Relaxed point defects in Ag2SiS3 (Cmc21)

Each is one defect in a periodic cell, named by the atoms that it adds and removes. Nearby atoms may have rearranged, and its site needn't be the most stable one. Unless it was free, the lattice is the bulk crystal's, which may come from another functional.

One interstitial Si atom (Ag24S36Si13, charge +1, atomic moments summing to 0.6 μB), loosely relaxed in r2SCAN+rVV10:
73
Lattice="-11.3619 0 0 -5.681 10.5948 0 0 0 -12.4908" pbc="T T T"
Ag -9.564 7.816 -12.158
Si -10.95 0.477 -10.887
S -5.89 7.73 -10.585
S -11.599 4.933 -10.488
S -5.641 0.978 -10.402
S -9.639 2.215 -10.429
S -1.572 1.735 -10.213
S -7.463 4.757 -10.133
S -3.895 4.952 -10.113
S -13.1 8.712 -10.102
S -9.434 8.763 -9.888
Si -5.735 5.813 -9.666
Si -11.377 3.024 -9.573
Ag -9.503 6.252 -9.625
Si -11.3 9.602 -9.483
Ag -15.464 9.476 -9.392
Ag -4.096 2.651 -9.277
Ag -13.393 6.468 -9.182
Ag -7.308 2.485 -9.118
Ag -6.941 9.976 -9.14
S -11.191 2.753 -7.411
S -5.818 6.073 -7.427
S -11.358 9.664 -7.263
S -9.66 5.719 -7.12
S -15.258 8.905 -6.979
S -3.928 2.009 -6.895
S -13.225 5.55 -6.877
S -7.445 9.153 -6.879
S -7.569 1.906 -6.765
Ag -1.423 1.008 -6.458
Ag -7.546 4.382 -6.494
Si -11.368 4.713 -6.489
Si -5.728 8.034 -6.467
Si -5.7 1.047 -6.353
Ag -4.176 4.408 -6.295
Ag -12.879 7.905 -6.176
Ag -9.645 7.956 -6.135
Ag -9.566 0.458 -5.835
S -11.25 4.564 -4.273
S -5.896 7.897 -4.262
S -5.682 0.986 -4.132
S -1.773 1.643 -4.011
S -7.453 4.911 -3.995
S -3.9 5.019 -3.87
S -13.12 8.667 -3.782
S -9.516 8.671 -3.776
S -9.622 1.528 -3.604
Si -11.406 2.603 -3.369
Si -5.719 5.901 -3.401
Ag -13.029 6.223 -3.305
Ag -9.549 6.258 -3.265
Ag -15.636 9.611 -3.275
Si -11.324 9.58 -3.28
Ag -4.035 2.671 -3.081
Ag -7.41 10.036 -2.959
Ag -7.322 2.758 -2.869
S -11.468 2.811 -1.163
S -5.863 5.923 -1.176
S -11.128 9.662 -1.055
S -15.253 8.696 -0.883
S -9.636 5.647 -0.793
S -13.194 5.799 -0.813
Ag -9.878 0.581 -0.748
S -7.458 8.949 -0.729
S -7.536 1.811 -0.594
S -3.906 2.063 -0.641
Ag -1.551 0.798 -0.301
Si -11.463 4.808 -0.272
Si -5.707 7.887 -0.284
Si -5.651 1.023 -0.152
Ag -7.557 4.255 -0.14
Ag -3.928 4.508 -0.134
Ag -12.796 8.116 -0.008

S in place of one Ag atom (Ag23S37Si12, charge +1), loosely relaxed in r2SCAN+rVV10:
72
Lattice="-11.3619 0 0 -5.681 10.5948 0 0 0 -12.4908" pbc="T T T"
Ag -9.652 7.976 -12.481
S -9.315 0.56 -11.533
S -5.755 0.916 -10.457
S -11.264 4.472 -10.533
S -5.766 7.978 -10.493
S -1.71 1.488 -10.239
S -7.417 5.046 -10.171
S -3.868 5.021 -10.077
S -13.075 8.473 -10.112
S -9.551 8.616 -10.06
S -9.483 1.546 -9.739
Si -11.445 2.562 -9.573
Si -5.645 5.991 -9.601
Si -11.356 9.521 -9.565
Ag -4.011 2.593 -9.504
Ag -9.682 6.219 -9.457
Ag -15.418 9.596 -9.549
Ag -12.957 6.116 -9.359
Ag -7.393 9.822 -9.274
Ag -7.073 2.856 -9.161
S -11.36 2.622 -7.375
S -5.647 6.109 -7.371
S -11.358 9.649 -7.339
S -15.299 9.062 -7.118
S -3.918 1.998 -7.029
S -9.607 5.559 -7.02
S -7.469 2.009 -6.873
S -13.173 5.564 -6.933
S -7.488 9.071 -6.909
Si -11.381 4.624 -6.466
Si -5.703 8.097 -6.492
Si -5.673 1.042 -6.44
Ag -1.603 0.892 -6.337
Ag -7.312 4.443 -6.339
Ag -13.015 7.966 -6.312
Ag -9.692 0.741 -6.215
Ag -3.995 4.309 -6.179
Ag -9.712 7.873 -6.168
S -5.649 7.997 -4.27
S -5.734 0.949 -4.212
S -11.4 4.493 -4.249
S -9.61 1.521 -3.878
S -1.775 1.533 -3.887
S -7.442 5.03 -3.882
S -13.144 8.596 -3.873
S -3.881 5.041 -3.795
S -9.568 8.619 -3.787
Si -11.376 2.508 -3.355
Si -5.671 6.001 -3.368
Ag -9.741 6.193 -3.277
Si -11.373 9.55 -3.335
Ag -4.076 2.633 -3.225
Ag -13.045 6.269 -3.065
Ag -15.437 9.764 -3.113
Ag -7.304 9.777 -3.109
Ag -7.474 2.709 -3.032
S -11.211 2.622 -1.153
S -5.754 6.126 -1.143
S -11.377 9.656 -1.097
S -4.006 2.037 -0.751
S -9.654 5.643 -0.794
S -15.239 8.994 -0.756
S -13.214 5.498 -0.686
S -7.436 9.145 -0.686
S -7.575 1.962 -0.647
Ag -1.578 1.001 -0.278
Si -11.388 4.594 -0.306
Si -5.682 8.112 -0.257
Si -5.741 1.036 -0.195
Ag -7.463 4.397 -0.162
Ag -12.974 7.89 -0.088
Ag -4.146 4.385 -0.002

Ag in place of one S atom (Ag25S35Si12, charge +1), loosely relaxed in r2SCAN+rVV10:
72
Lattice="-11.3619 0 0 -5.681 10.5948 0 0 0 -12.4908" pbc="T T T"
Ag -3.906 4.603 -12.437
Ag -9.617 7.658 -12.177
Ag -9.023 1.566 -10.725
S -11.459 4.457 -10.553
S -5.475 0.996 -10.376
S -5.844 7.979 -10.424
S -1.559 1.443 -10.267
S -7.393 4.965 -10.155
S -13.08 8.759 -10.203
S -3.845 5.101 -10
S -9.536 8.591 -9.888
Si -11.083 2.39 -9.781
Si -5.675 5.996 -9.553
Ag -9.767 6.093 -9.623
Ag -3.66 2.68 -9.458
Si -11.306 9.6 -9.476
Ag -13.084 6.448 -9.356
Ag -15.361 9.397 -9.366
Ag -6.869 2.808 -9.153
Ag -7.338 9.918 -9.095
S -11.283 2.605 -7.503
S -5.647 6.133 -7.32
S -11.385 9.665 -7.264
S -9.571 5.57 -7.122
S -3.978 2.045 -6.987
S -13.122 5.563 -7.009
S -7.539 2.006 -6.936
S -15.292 9.137 -6.898
S -7.509 9.042 -6.801
Si -11.324 4.585 -6.592
Ag -1.609 0.939 -6.538
Si -5.737 1.079 -6.415
Si -5.692 8.122 -6.404
Ag -7.327 4.424 -6.346
Ag -9.809 0.909 -6.155
Ag -3.961 4.392 -6.19
Ag -13.026 7.896 -6.156
Ag -9.759 7.782 -6.107
S -11.321 4.477 -4.349
S -5.841 1.017 -4.182
S -5.702 7.991 -4.171
S -1.758 1.507 -4.03
S -7.411 5.012 -3.877
S -3.865 5.037 -3.765
S -9.567 8.704 -3.809
S -9.596 1.514 -3.726
S -13.135 8.633 -3.732
Si -11.403 2.518 -3.425
Ag -9.685 6.264 -3.375
Ag -4.036 2.58 -3.311
Si -5.655 5.996 -3.316
Si -11.358 9.629 -3.299
Ag -12.952 6.188 -3.231
Ag -15.469 9.699 -3.047
Ag -7.329 9.886 -2.964
Ag -7.573 2.84 -2.75
S -11.682 2.743 -1.219
S -5.709 6.103 -1.077
S -11.09 9.772 -1.071
S -9.602 5.535 -0.901
S -4.1 2.268 -0.762
S -13.114 5.765 -0.719
S -7.545 8.998 -0.654
Ag -10.461 0.726 -0.566
S -15.299 9.052 -0.559
S -7.647 1.828 -0.4
Si -11.392 4.689 -0.253
Ag -2.037 0.854 -0.229
Ag -7.427 4.347 -0.178
Si -5.742 8.076 -0.157
Si -5.693 1.095 -0.106
Ag -12.686 8.112 -0.144

Ag in place of one S atom (Ag25S35Si12, charge -1), loosely relaxed in r2SCAN+rVV10:
72
Lattice="-11.3619 0 0 -5.681 10.5948 0 0 0 -12.4908" pbc="T T T"
Ag -3.907 4.172 -12.282
S -5.741 0.85 -10.514
S -1.823 1.245 -10.494
S -5.73 7.901 -10.532
S -11.419 4.196 -10.441
S -9.65 1.238 -10.331
S -13.129 8.373 -10.113
S -7.469 4.967 -10.014
S -9.65 8.397 -10.01
S -3.884 4.963 -9.939
Si -11.457 2.057 -9.554
Ag -3.892 2.465 -9.598
Si -5.689 5.928 -9.555
Si -11.41 9.437 -9.64
Ag -7.647 2.514 -9.522
Ag -15.396 9.518 -9.513
Ag -7.428 9.657 -9.412
Ag -9.902 5.929 -9.348
Ag -12.912 6.002 -9.238
S -11.555 9.746 -7.419
S -5.512 6.14 -7.329
Ag -11.469 2.517 -7.233
S -3.88 1.929 -7.078
S -7.477 2.206 -6.998
S -7.477 9.002 -7.032
S -15.312 9.154 -7.027
S -13.024 5.606 -6.765
S -9.6 5.772 -6.843
Si -5.737 1.147 -6.553
Si -5.677 8.117 -6.458
Ag -7.364 4.63 -6.361
Ag -13.118 7.997 -6.297
Ag -3.705 4.216 -6.212
Ag -9.927 8.136 -6.245
Ag -9.513 0.804 -6.119
Si -11.229 4.589 -6.129
Ag -1.766 0.546 -5.93
S -5.854 1.026 -4.301
S -5.756 8.076 -4.229
S -1.775 1.961 -3.955
S -11.217 4.857 -3.901
S -3.896 5.132 -3.853
S -7.452 5.17 -3.855
S -9.558 8.807 -3.855
S -9.593 1.703 -3.808
S -13.169 8.671 -3.849
Si -11.406 9.654 -3.371
Si -11.31 2.802 -3.317
Ag -4.295 2.753 -3.262
Si -5.665 6.076 -3.327
Ag -15.537 9.884 -3.259
Ag -7.463 10.2 -3.091
Ag -7.419 2.868 -3.012
Ag -13.15 6.37 -2.937
Ag -9.457 6.551 -2.868
S -11.369 2.671 -1.128
S -5.555 6.056 -1.095
S -11.423 9.691 -1.135
S -3.942 1.974 -0.869
S -7.469 8.915 -0.885
S -15.309 9.038 -0.84
S -7.465 2.086 -0.655
S -13.184 5.538 -0.57
S -9.607 5.585 -0.546
Ag -1.553 0.758 -0.419
Ag -9.723 0.851 -0.31
Si -5.677 8.042 -0.264
Si -5.704 1.063 -0.235
Si -11.387 4.601 -0.079
Ag -13.05 7.983 -0.125
Ag -7.271 4.499 -0.001
Ag -9.755 8.034 -0.005

Ag in place of one S atom (Ag25S35Si12, charge -3), loosely relaxed in r2SCAN+rVV10:
72
Lattice="-11.3619 0 0 -5.681 10.5948 0 0 0 -12.4908" pbc="T T T"
Ag -3.817 4.418 -12.46
Ag -9.61 7.766 -12.043
S -11.289 4.419 -10.657
S -1.762 1.269 -10.485
S -5.62 7.861 -10.502
S -5.801 0.94 -10.411
S -9.649 1.334 -10.388
S -7.458 4.97 -10.187
S -3.875 4.829 -9.999
S -13.033 8.441 -10.005
S -9.446 8.743 -9.851
Si -11.442 2.283 -9.63
Si -5.65 5.851 -9.628
Ag -9.821 6.206 -9.486
Si -11.322 9.536 -9.528
Ag -3.781 2.329 -9.402
Ag -12.89 5.953 -9.357
Ag -15.263 9.692 -9.358
Ag -7.764 2.657 -9.337
Ag -0.814 0.024 -8.407
S -5.721 5.824 -7.375
Ag -11.496 2.422 -7.28
S -11.336 9.719 -7.296
S -7.501 8.69 -7.061
S -9.715 5.699 -7.005
S -15.227 8.606 -7.048
S -7.666 1.888 -6.934
S -3.944 1.98 -6.889
S -13.083 5.721 -6.846
Si -5.779 1.122 -6.458
Ag -7.678 4.325 -6.543
Si -5.715 7.825 -6.508
Ag -9.918 0.421 -6.363
Ag -3.779 4.388 -6.373
Si -11.384 4.525 -6.333
Ag -12.789 8.036 -6.128
Ag -9.743 7.869 -5.95
Ag -1.296 0.435 -5.789
S -5.958 1.07 -4.199
S -5.704 7.95 -4.245
S -11.298 4.767 -4.068
S -7.433 5.098 -4.016
S -9.621 1.716 -3.897
S -3.921 4.992 -3.866
S -9.512 8.981 -3.778
S -1.834 1.785 -3.745
S -13.129 8.697 -3.732
Si -5.667 5.979 -3.351
Ag -9.501 6.525 -3.352
Ag -15.501 9.89 -3.433
Si -11.364 2.74 -3.346
Si -11.384 9.73 -3.257
Ag -4.308 2.641 -3.161
Ag -13.171 6.276 -3.189
Ag -7.1 10.017 -3.004
Ag -7.582 2.957 -2.879
S -11.315 2.802 -1.151
S -5.659 5.996 -1.119
S -11.268 9.718 -1.029
S -9.626 5.775 -0.923
S -15.33 8.949 -0.937
S -7.467 8.901 -0.757
S -3.963 2.066 -0.722
S -13.16 5.769 -0.719
S -7.526 1.979 -0.624
Ag -1.57 0.817 -0.438
Ag -9.867 0.735 -0.317
Si -11.369 4.796 -0.259
Ag -7.547 4.45 -0.192
Si -5.676 7.985 -0.219
Si -5.706 1.094 -0.137
Ag -13.003 8.178 -0.001

Ag in place of one S atom (Ag25S35Si12, charge -2, atomic moments summing to 0.6 μB), relaxed in r2SCAN+rVV10:
72
Lattice="-11.3619 0 0 -5.681 10.5948 0 0 0 -12.4908" pbc="T T T"
Ag -3.828 4.378 -12.474
Ag -9.631 7.706 -12.044
S -11.208 4.335 -10.603
S -1.805 1.334 -10.5
S -5.696 7.879 -10.491
S -5.792 0.916 -10.435
S -9.647 1.245 -10.404
S -7.456 4.955 -10.13
S -3.873 4.883 -10.017
S -13.01 8.382 -10.022
S -9.43 8.739 -9.878
Si -11.414 2.202 -9.669
Si -5.656 5.876 -9.618
Si -11.319 9.508 -9.551
Ag -9.769 6.225 -9.459
Ag -3.863 2.408 -9.446
Ag -7.743 2.579 -9.43
Ag -12.825 5.876 -9.368
Ag -15.262 9.58 -9.413
Ag -0.852 0.004 -8.494
S -5.654 5.919 -7.355
Ag -11.499 2.433 -7.293
S -11.38 9.721 -7.319
S -7.473 8.779 -7.056
S -7.619 1.968 -6.96
S -9.67 5.694 -6.97
S -15.245 8.814 -6.995
S -3.924 1.967 -6.94
S -13.062 5.74 -6.856
Si -5.766 1.127 -6.488
Ag -7.575 4.396 -6.473
Si -5.683 7.9 -6.466
Ag -3.733 4.363 -6.381
Si -11.362 4.552 -6.309
Ag -9.832 0.557 -6.199
Ag -12.858 8.055 -6.109
Ag -9.789 7.922 -6.04
Ag -1.435 0.377 -5.838
S -5.91 1.053 -4.226
S -5.731 7.964 -4.225
S -11.289 4.79 -4.049
S -7.424 5.082 -3.956
S -9.655 1.681 -3.885
S -1.836 1.836 -3.915
S -3.897 5.012 -3.878
S -9.531 8.928 -3.815
S -13.16 8.699 -3.717
Si -11.385 2.757 -3.37
Si -5.648 5.981 -3.346
Ag -9.463 6.526 -3.284
Si -11.392 9.703 -3.278
Ag -15.59 9.859 -3.279
Ag -4.281 2.651 -3.17
Ag -13.166 6.29 -3.089
Ag -7.519 2.86 -2.964
Ag -7.297 10.143 -2.966
S -11.466 2.753 -1.174
S -5.606 6.001 -1.11
S -11.245 9.704 -1.054
S -9.604 5.679 -0.879
S -7.498 8.83 -0.82
S -15.336 9.011 -0.835
S -7.505 1.991 -0.652
S -3.96 2.043 -0.746
S -13.131 5.739 -0.632
Ag -1.667 0.683 -0.376
Ag -9.913 0.874 -0.394
Si -5.704 1.071 -0.157
Si -11.354 4.724 -0.225
Si -5.684 7.989 -0.215
Ag -7.448 4.447 -0.143
Ag -12.987 8.189 -0.047

Si in place of one S atom (Ag24S35Si13, charge -2), loosely relaxed in r2SCAN+rVV10:
72
Lattice="-11.3619 0 0 -5.681 10.5948 0 0 0 -12.4908" pbc="T T T"
Ag -7.485 4.394 -12.477
Ag -9.7 7.838 -12.306
Ag -12.927 7.944 -12.333
S -11.373 4.401 -10.659
S -9.797 1.286 -10.472
S -5.927 0.956 -10.384
S -1.91 1.496 -10.385
S -5.737 7.902 -10.437
S -7.476 4.891 -10.03
S -3.951 4.937 -10.043
S -9.556 8.635 -9.971
S -13.126 8.525 -9.922
Si -11.471 2.362 -9.714
Si -5.722 5.918 -9.552
Ag -12.967 6.037 -9.486
Ag -9.758 6.122 -9.517
Si -11.363 9.565 -9.522
Ag -4.133 2.494 -9.444
Ag -15.524 9.746 -9.261
Ag -7.37 9.971 -9.171
Ag -8.638 2.992 -8.729
Si -10.866 2.615 -7.518
S -5.708 6.084 -7.317
S -11.308 9.718 -7.282
S -3.741 2.011 -6.984
S -13.124 5.688 -6.977
S -9.694 5.937 -6.96
S -15.209 8.93 -6.883
S -7.412 9.156 -6.833
S -7.317 2.051 -6.695
Ag -1.15 1.053 -6.59
Si -11.338 4.634 -6.585
Ag -9.665 0.778 -6.363
Si -5.513 1.108 -6.396
Ag -7.629 4.539 -6.447
Si -5.681 8.078 -6.419
Ag -3.882 4.405 -6.333
Ag -12.826 7.967 -6.097
Ag -9.671 8.171 -5.978
S -11.297 4.508 -4.294
S -5.852 7.916 -4.188
S -5.452 0.934 -4.128
S -1.732 1.565 -4.04
S -7.384 4.877 -3.864
S -3.869 5.069 -3.867
S -9.586 1.437 -3.814
S -13.094 8.703 -3.717
Si -11.336 2.519 -3.45
S -9.489 8.597 -3.548
Si -5.68 5.927 -3.318
Ag -9.584 6.133 -3.328
Ag -12.95 6.236 -3.308
Ag -7.277 2.478 -3.174
Si -11.284 9.581 -3.185
Ag -15.64 9.658 -3.18
Ag -3.859 2.737 -3.038
Ag -7.334 10.023 -2.892
S -11.372 2.688 -1.24
S -5.748 5.996 -1.072
S -11.341 9.674 -0.962
S -9.62 5.612 -0.838
S -13.15 5.671 -0.837
S -15.254 8.853 -0.771
S -7.479 2.023 -0.705
S -3.947 2.005 -0.647
S -7.454 8.978 -0.637
Ag -9.706 0.719 -0.415
Ag -1.492 0.835 -0.305
Si -11.401 4.662 -0.321
Si -5.679 7.99 -0.169
Si -5.726 1.071 -0.103
Ag -3.889 4.422 -0.036

Si in place of one S atom (Ag24S35Si13, charge -1, atomic moments summing to 0.5 μB), relaxed in r2SCAN+rVV10:
72
Lattice="-11.3619 0 0 -5.681 10.5948 0 0 0 -12.4908" pbc="T T T"
Ag -7.378 4.433 -12.467
Ag -12.874 8.005 -12.425
Ag -9.695 7.758 -12.211
S -11.352 4.446 -10.621
S -5.847 0.966 -10.419
S -5.702 7.931 -10.414
S -9.631 1.404 -10.314
S -1.761 1.485 -10.343
S -3.925 4.929 -10.06
S -7.478 4.991 -10.033
S -13.136 8.529 -9.991
S -9.556 8.691 -9.933
Si -11.363 2.444 -9.683
Si -5.68 5.932 -9.553
Ag -4.005 2.488 -9.477
Ag -13.033 6.071 -9.455
Ag -9.807 6.211 -9.54
Si -11.396 9.57 -9.522
Ag -7.714 2.649 -9.183
Ag -15.437 9.779 -9.235
Ag -7.272 9.958 -9.14
Si -11.265 2.511 -7.395
S -5.634 6.037 -7.314
S -11.445 9.695 -7.288
S -3.871 1.977 -7.003
S -13.121 5.627 -6.963
S -9.65 5.753 -7.026
S -15.249 8.935 -6.876
S -7.484 8.968 -6.882
S -7.484 2.031 -6.776
Ag -1.419 0.839 -6.49
Si -11.338 4.6 -6.514
Ag -9.84 0.8 -6.417
Si -5.66 1.09 -6.415
Ag -7.508 4.511 -6.416
Si -5.69 8.021 -6.406
Ag -3.852 4.322 -6.253
Ag -9.814 8.026 -6.078
Ag -12.916 7.874 -6.037
S -11.311 4.525 -4.256
S -5.547 0.996 -4.176
S -5.845 7.948 -4.177
S -1.778 1.593 -3.985
S -9.63 1.433 -3.867
S -7.398 4.939 -3.874
S -3.864 5.098 -3.848
S -9.55 8.647 -3.69
S -13.158 8.758 -3.726
Si -11.356 2.522 -3.424
Si -5.678 5.964 -3.316
Ag -9.609 6.193 -3.33
Ag -12.966 6.307 -3.286
Ag -7.398 2.544 -3.216
Si -11.337 9.624 -3.244
Ag -15.692 9.705 -3.088
Ag -3.929 2.775 -3.031
Ag -7.444 10.023 -2.863
S -11.36 2.667 -1.208
S -5.676 6.048 -1.076
S -11.277 9.698 -1.014
S -9.569 5.591 -0.848
S -13.1 5.68 -0.809
S -7.443 2.07 -0.737
S -15.263 8.97 -0.709
S -3.906 2.023 -0.647
S -7.471 8.951 -0.621
Ag -9.666 0.823 -0.277
Ag -1.529 0.816 -0.269
Si -11.353 4.659 -0.315
Si -5.702 1.089 -0.155
Ag -3.851 4.442 -0.061
Si -5.665 8.026 -0.148

Si in place of one Ag atom (Ag23S36Si13, charge +3), loosely relaxed in r2SCAN+rVV10:
72
Lattice="-11.3619 0 0 -5.681 10.5948 0 0 0 -12.4908" pbc="T T T"
Si -9.611 1.151 -12.442
Ag -9.574 7.707 -12.372
Ag -4.197 4.106 -12.099
S -5.552 0.921 -10.552
S -11.223 4.467 -10.356
S -5.841 8.132 -10.403
S -13.116 8.615 -10.384
S -9.623 1.362 -10.272
S -1.849 1.569 -10.213
S -7.352 4.997 -10.221
S -3.81 5.344 -10.052
S -9.579 8.54 -10.032
Si -11.376 9.516 -9.652
Si -11.444 2.46 -9.638
Si -5.693 6.088 -9.553
Ag -7.004 2.673 -9.411
Ag -15.335 9.578 -9.374
Ag -3.888 2.982 -9.334
Ag -9.52 6.168 -9.293
Ag -7.517 9.909 -9.226
Ag -12.981 6.57 -9.093
S -11.179 2.455 -7.45
S -11.539 9.651 -7.433
S -5.822 6.127 -7.324
S -3.908 1.958 -7.039
S -7.407 2.185 -7.002
S -13.134 5.299 -7.031
S -15.215 8.952 -6.991
S -9.522 5.505 -6.867
S -7.463 9.167 -6.859
Si -5.714 1.04 -6.539
Si -11.288 4.478 -6.524
Si -5.7 8.129 -6.467
Ag -9.417 0.728 -6.406
Ag -9.754 7.98 -6.394
Ag -1.594 1.002 -6.257
Ag -12.959 7.672 -6.311
Ag -4.136 4.313 -6.19
Ag -7.31 4.419 -5.834
S -5.718 0.846 -4.296
S -11.515 4.301 -4.302
S -5.667 8.078 -4.221
S -9.499 1.412 -3.928
S -9.664 8.414 -3.859
S -13.156 8.47 -3.918
S -3.794 5.171 -3.828
S -1.78 1.365 -3.705
Si -11.317 2.29 -3.621
Ag -4.097 2.734 -3.569
S -7.37 5.159 -3.417
Si -11.393 9.454 -3.374
Ag -7.283 2.69 -3.339
Ag -10.019 6.029 -3.256
Si -5.536 6.151 -3.25
Ag -7.498 9.518 -3.159
Ag -15.291 9.64 -3.139
Ag -13.059 6.381 -2.706
S -5.142 6.569 -1.063
S -11.456 9.578 -1.136
S -4.407 2.175 -1.016
S -11.221 2.313 -0.859
S -9.614 5.444 -0.803
S -7.75 1.98 -0.658
S -13.142 5.04 -0.67
S -7.603 9.208 -0.659
S -15.373 9.669 -0.548
Si -5.89 0.923 -0.225
Ag -2.239 1.095 -0.236
Ag -7.072 5.061 -0.225
Si -11.255 4.398 -0.051
Si -5.794 8.403 -0.091
Ag -12.619 7.402 -0.035

Si in place of one Ag atom (Ag23S36Si13, charge +2, atomic moments summing to 0.6 μB), loosely relaxed in r2SCAN+rVV10:
72
Lattice="-11.3619 0 0 -5.681 10.5948 0 0 0 -12.4908" pbc="T T T"
Si -9.599 0.869 -12.369
Ag -9.503 7.594 -12.219
Ag -4.075 4.184 -12.143
S -11.194 4.377 -10.563
S -5.494 0.923 -10.499
S -5.88 8.008 -10.371
S -1.723 1.476 -10.34
S -13.086 8.667 -10.285
S -9.525 1.238 -10.179
S -7.347 4.887 -10.106
S -3.784 5.244 -9.976
S -9.52 8.565 -9.949
Si -11.344 2.41 -9.731
Si -11.328 9.528 -9.57
Ag -3.84 2.799 -9.47
Si -5.671 5.99 -9.513
Ag -9.625 6.117 -9.495
Ag -7.165 2.509 -9.389
Ag -15.449 9.451 -9.307
Ag -13.03 6.597 -9.068
Ag -7.428 9.96 -9.111
S -11.172 2.493 -7.527
S -11.466 9.654 -7.36
S -5.671 6.095 -7.288
S -3.924 1.978 -7.086
S -13.154 5.334 -7.007
S -9.558 5.524 -7.025
S -7.462 2.109 -6.947
S -15.244 9.023 -6.903
S -7.492 9.04 -6.827
Si -11.301 4.494 -6.575
Ag -1.555 0.929 -6.499
Si -5.711 1.064 -6.499
Si -5.686 8.1 -6.409
Ag -12.989 7.731 -6.286
Ag -9.563 0.791 -6.22
Ag -9.803 7.863 -6.24
Ag -4.037 4.224 -6.072
Ag -7.299 4.459 -6.099
S -11.489 4.373 -4.356
S -5.705 0.976 -4.258
S -5.723 8.047 -4.167
S -1.737 1.392 -3.996
S -13.138 8.641 -3.923
S -9.579 1.439 -3.802
S -3.807 5.169 -3.777
S -9.592 8.572 -3.829
S -7.394 5.074 -3.642
Ag -3.885 2.694 -3.519
Ag -9.928 6.142 -3.494
Si -11.376 2.421 -3.441
Si -11.353 9.576 -3.382
Si -5.61 6.082 -3.277
Ag -7.459 2.673 -3.083
Ag -15.423 9.651 -3.074
Ag -7.429 9.734 -2.985
Ag -13.095 6.491 -2.802
S -11.48 2.553 -1.193
S -11.221 9.646 -1.134
S -4.391 2.229 -0.999
S -9.689 5.526 -1.002
S -5.365 6.363 -1.043
S -7.76 1.855 -0.565
S -13.221 5.435 -0.587
S -7.518 9.177 -0.569
S -15.221 9.329 -0.493
Ag -2.158 1.103 -0.413
Si -11.378 4.529 -0.273
Si -5.823 0.945 -0.175
Ag -7.381 5.093 -0.095
Ag -12.613 7.791 -0.123
Si -5.733 8.264 -0.066
